Relaxed structures: Pm-3m KMgF3(100) on R-3c LaAlO3(01-12)

2 cells of KMgF3(100) on 1 of LaAlO3(01-12), with [01-1] along [01-1-1]; the film is strained by −4.2% and −4.4% in the plane and +3.1% along its normal. The learned potential PET-MAD placed the film on the substrate, for up to three pairs of terminations. DFT then relaxed up to 6 Å on each side of the interface, with the rest of the substrate held and the rest of the film rigid, and the same atoms of each slab alone.

The interface (10 Al, 30 F, 10 K, 10 La, 10 Mg and 30 O atoms), relaxed in r2SCAN+rVV10:
100
Lattice="5.3394 0 0 0 5.3496 0 0 0 53.76" pbc="T T F"
O 5.307 0.325 7.172
La 5.307 2.429 7.444
O 1.272 3.896 8.965
O 3.967 3.921 8.955
Al 5.299 5.266 8.964
O 1.316 1.389 9.206
O 3.975 1.41 9.208
Al 2.634 2.71 9.289
La 2.624 0.03 10.904
O 5.309 5.194 10.936
La 5.296 2.684 11.029
O 2.642 2.849 11.057
O 3.899 1.262 12.777
O 1.229 1.413 12.777
Al 5.309 0 12.884
Al 2.639 2.675 12.884
O 4.049 3.937 12.99
O 1.38 4.087 12.99
La 2.644 0 14.773
O 5.314 0.15 14.773
O 2.644 2.524 14.773
La 5.314 2.675 14.773
O 1.239 3.937 16.556
O 3.909 4.087 16.556
Al 5.319 0 16.663
Al 2.649 2.675 16.663
O 1.39 1.262 16.769
O 4.06 1.413 16.769
La 2.654 0 18.552
La 5.324 2.675 18.552
O 2.654 2.825 18.552
O 5.324 5.199 18.552
O 3.919 1.262 20.336
O 1.249 1.413 20.336
Al 2.659 2.675 20.42
Al 5.328 0.005 20.455
O 4.064 3.95 20.553
O 1.396 4.094 20.565
O 2.661 2.506 22.265
La 0.002 2.678 22.302
O 5.326 0.157 22.393
La 2.672 5.337 22.425
Al 2.666 2.661 24.033
O 1.332 3.958 24.115
O 3.989 3.962 24.128
Al 5.334 0.038 24.341
O 1.326 1.443 24.369
O 4.014 1.449 24.359
La 5.337 2.78 25.899
O 5.334 5.091 26.118
F 4.175 1.579 28.04
Mg 5.324 5.332 28.018
F 1.47 1.223 28.178
F 1.163 3.767 28.219
F 3.84 4.104 28.301
Mg 2.664 2.646 28.456
F 5.311 0.017 30.257
K 5.319 2.662 30.308
K 2.632 5.315 30.282
F 2.659 2.612 30.37
F 1.313 3.991 32.332
F 3.983 3.987 32.341
Mg 5.314 5.329 32.316
F 1.308 1.316 32.361
F 3.978 1.31 32.364
Mg 2.647 2.648 32.388
F 2.646 2.651 34.392
K 5.316 2.651 34.392
K 2.646 5.325 34.392
F 5.316 5.325 34.392
F 1.311 1.313 36.428
F 3.981 1.313 36.428
Mg 2.646 2.651 36.428
F 1.311 3.988 36.428
F 3.981 3.988 36.428
Mg 5.316 5.325 36.428
F 2.646 2.651 38.464
K 5.316 2.651 38.464
K 2.646 5.325 38.464
F 5.316 5.325 38.464
F 1.311 1.313 40.5
F 3.981 1.313 40.5
Mg 2.646 2.651 40.5
F 1.311 3.988 40.5
F 3.981 3.988 40.5
Mg 5.316 5.325 40.5
K 5.31 2.645 42.541
F 2.645 2.651 42.539
K 2.641 5.32 42.541
F 5.315 5.325 42.539
F 1.31 1.314 44.576
F 3.979 1.312 44.581
Mg 2.646 2.651 44.586
F 1.309 3.987 44.581
F 3.979 3.989 44.576
Mg 5.316 5.326 44.586
F 2.648 2.653 46.627
K 5.317 2.653 46.595
K 2.648 5.328 46.595
F 5.317 5.328 46.627

The strained slab of Pm-3m KMgF3(100) alone (30 F, 10 K and 10 Mg atoms), relaxed in r2SCAN+rVV10:
50
Lattice="5.3394 0 0 0 5.3496 0 0 0 32" pbc="T T F"
F 1.31 1.311 6.804
F 3.979 1.303 6.794
F 1.318 3.985 6.797
F 3.988 3.978 6.801
Mg 2.649 2.644 6.923
Mg 5.318 5.319 6.924
K 5.32 2.645 8.85
F 2.651 2.644 8.908
K 2.649 5.319 8.85
F 5.317 5.319 8.908
F 1.338 1.283 10.933
F 4.007 1.33 10.934
Mg 2.649 2.644 10.942
F 1.291 3.958 10.932
F 3.96 4.005 10.935
Mg 5.319 5.319 10.943
F 2.649 2.644 12.977
K 5.318 2.644 12.977
K 2.649 5.319 12.977
F 5.318 5.319 12.977
F 1.314 1.307 15.013
F 3.983 1.307 15.013
Mg 2.649 2.644 15.013
F 1.314 3.982 15.013
F 3.983 3.982 15.013
Mg 5.318 5.319 15.013
F 2.649 2.644 17.049
K 5.318 2.644 17.049
K 2.649 5.319 17.049
F 5.318 5.319 17.049
F 1.314 1.307 19.085
F 3.983 1.307 19.085
Mg 2.649 2.644 19.085
F 1.314 3.982 19.085
F 3.983 3.982 19.085
Mg 5.318 5.319 19.085
F 2.648 2.644 21.124
K 5.313 2.639 21.126
K 2.643 5.314 21.126
F 5.318 5.319 21.124
F 1.312 1.308 23.161
F 3.981 1.306 23.166
Mg 2.649 2.645 23.171
F 1.311 3.98 23.166
F 3.982 3.983 23.161
Mg 5.318 5.32 23.171
F 2.65 2.647 25.212
K 5.32 2.647 25.181
K 2.65 5.321 25.181
F 5.32 5.322 25.212

The interface (10 Al, 30 F, 10 K, 10 La, 10 Mg and 30 O atoms), relaxed in r2SCAN+rVV10:
100
Lattice="5.3394 0 0 0 5.3496 0 0 0 53.76" pbc="T T F"
O 5.307 0.325 6.943
La 5.307 2.429 7.215
O 1.272 3.896 8.735
O 3.967 3.921 8.726
Al 5.299 5.266 8.735
O 1.316 1.389 8.976
O 3.975 1.41 8.979
Al 2.634 2.71 9.06
La 2.624 0.03 10.675
O 5.309 5.194 10.707
La 5.296 2.684 10.8
O 2.642 2.849 10.828
O 3.899 1.262 12.548
O 1.229 1.413 12.548
Al 5.309 0 12.654
Al 2.639 2.675 12.654
O 4.049 3.937 12.76
O 1.38 4.087 12.76
La 2.644 0 14.544
O 5.314 0.15 14.544
O 2.644 2.524 14.544
La 5.314 2.675 14.544
O 1.239 3.937 16.327
O 3.909 4.087 16.327
Al 5.319 0 16.433
Al 2.649 2.675 16.433
O 1.39 1.262 16.54
O 4.06 1.413 16.54
La 2.654 0 18.323
La 5.324 2.675 18.323
O 2.654 2.825 18.323
O 5.324 5.199 18.323
O 3.919 1.262 20.106
O 1.249 1.413 20.106
Al 5.327 0.006 20.229
Al 2.659 2.673 20.192
O 4.064 3.95 20.325
O 1.394 4.093 20.339
O 2.662 2.499 22.038
La 0.001 2.676 22.07
O 5.325 0.163 22.166
La 2.671 5.332 22.196
Al 2.666 2.654 23.805
O 1.333 3.952 23.882
O 3.981 3.965 23.891
Al 5.335 0.049 24.137
O 1.33 1.435 24.148
O 4.015 1.449 24.148
La 5.336 2.83 25.648
O 5.336 5.037 25.921
F 5.335 2.593 28.275
K 5.335 5.28 28.435
K 2.665 2.555 28.496
F 2.666 5.231 28.493
Mg 2.666 5.245 30.447
F 1.327 1.247 30.467
F 4 1.251 30.468
Mg 5.335 2.575 30.485
F 1.331 3.895 30.479
F 4.005 3.9 30.48
K 2.666 2.571 32.518
F 5.335 2.568 32.516
F 2.665 5.249 32.504
K 5.336 5.245 32.508
F 1.331 1.233 34.55
F 4 1.233 34.55
Mg 5.335 2.57 34.55
F 1.331 3.907 34.55
F 4 3.907 34.55
Mg 2.666 5.245 34.55
K 2.666 2.57 36.586
F 5.335 2.57 36.586
F 2.666 5.245 36.586
K 5.335 5.245 36.586
F 1.331 1.233 38.622
F 4 1.233 38.622
Mg 5.335 2.57 38.622
F 1.331 3.907 38.622
F 4 3.907 38.622
Mg 2.666 5.245 38.622
K 2.666 2.57 40.658
F 5.335 2.57 40.658
F 2.666 5.245 40.658
K 5.335 5.245 40.658
F 1.33 1.23 42.703
F 4 1.234 42.702
Mg 5.338 2.571 42.692
F 1.331 3.909 42.702
F 4 3.905 42.703
Mg 2.668 5.245 42.692
F 5.336 2.571 44.723
F 2.666 5.246 44.723
K 2.666 2.57 44.774
K 5.335 5.245 44.774
Mg 5.335 2.57 46.703
Mg 2.665 5.245 46.703
F 1.328 1.231 46.837
F 3.998 1.234 46.831
F 1.328 3.909 46.831
F 3.998 3.906 46.837

The strained slab of Pm-3m KMgF3(100) alone (30 F, 10 K and 10 Mg atoms), relaxed in r2SCAN+rVV10:
50
Lattice="5.3394 0 0 0 5.3496 0 0 0 32" pbc="T T F"
K 2.668 2.565 6.827
F 5.334 2.56 6.796
K 0.001 5.238 6.822
F 2.665 5.237 6.793
F 1.292 1.182 8.836
F 3.961 1.261 8.841
Mg 5.335 2.559 8.83
F 1.368 3.859 8.839
F 4.038 3.933 8.836
Mg 2.666 5.235 8.827
K 2.666 2.56 10.882
F 5.334 2.56 10.878
F 2.664 5.234 10.88
K 5.335 5.234 10.877
F 1.33 1.221 12.921
F 4 1.221 12.921
Mg 5.335 2.559 12.921
F 1.33 3.896 12.921
F 4 3.896 12.921
Mg 2.665 5.234 12.921
K 2.665 2.559 14.957
F 5.335 2.559 14.957
F 2.665 5.234 14.957
K 5.335 5.234 14.957
F 1.33 1.221 16.993
F 4 1.221 16.993
Mg 5.335 2.559 16.993
F 1.33 3.896 16.993
F 4 3.896 16.993
Mg 2.665 5.234 16.993
K 2.665 2.559 19.029
F 5.335 2.559 19.029
F 2.665 5.234 19.029
K 5.335 5.234 19.029
F 1.33 1.219 21.074
F 4 1.223 21.072
Mg 5.338 2.559 21.062
F 1.33 3.898 21.072
F 3.999 3.894 21.074
Mg 2.668 5.234 21.062
K 2.665 2.559 23.144
F 5.335 2.56 23.094
F 2.666 5.235 23.094
K 5.335 5.234 23.144
Mg 5.334 2.559 25.074
Mg 2.665 5.234 25.074
F 1.328 1.22 25.207
F 3.997 1.223 25.201
F 1.327 3.898 25.201
F 3.998 3.894 25.207
